Relaxed crystal structures

Ca3IrN (Cmcm), relaxed in r2SCAN:
{"group": "Cmcm", "cell": {"a": 3.549, "b": 12.467, "c": 9.176}, "sites": [["Ca", "4c", 0, 0.0677, 0.25], ["Ca", "8f", 0, 0.3698, 0.0426], ["Ir", "4c", 0, 0.7468, 0.25], ["N", "4a", 0, 0, 0]]}

Ca3SbN (P63/mmc), relaxed in r2SCAN:
{"group": "P6_3/mmc", "cell": {"a": 6.867, "c": 11.451}, "sites": [["Ca", "6g", 0.5, 0, 0], ["Ca", "6h", 0.8189, 0.6378, 0.25], ["Sb", "2a", 0, 0, 0], ["Sb", "2c", "1/3", "2/3", 0.25], ["N", "4f", "1/3", "2/3", 0.6154]]}

Ca3SbN (Cmcm), relaxed in r2SCAN:
{"group": "Cmcm", "cell": {"a": 3.701, "b": 13.196, "c": 9.753}, "sites": [["Ca", "4c", 0, 0.0391, 0.25], ["Ca", "8f", 0, 0.3808, 0.0354], ["Sb", "4c", 0, 0.7479, 0.25], ["N", "4a", 0, 0, 0]]}
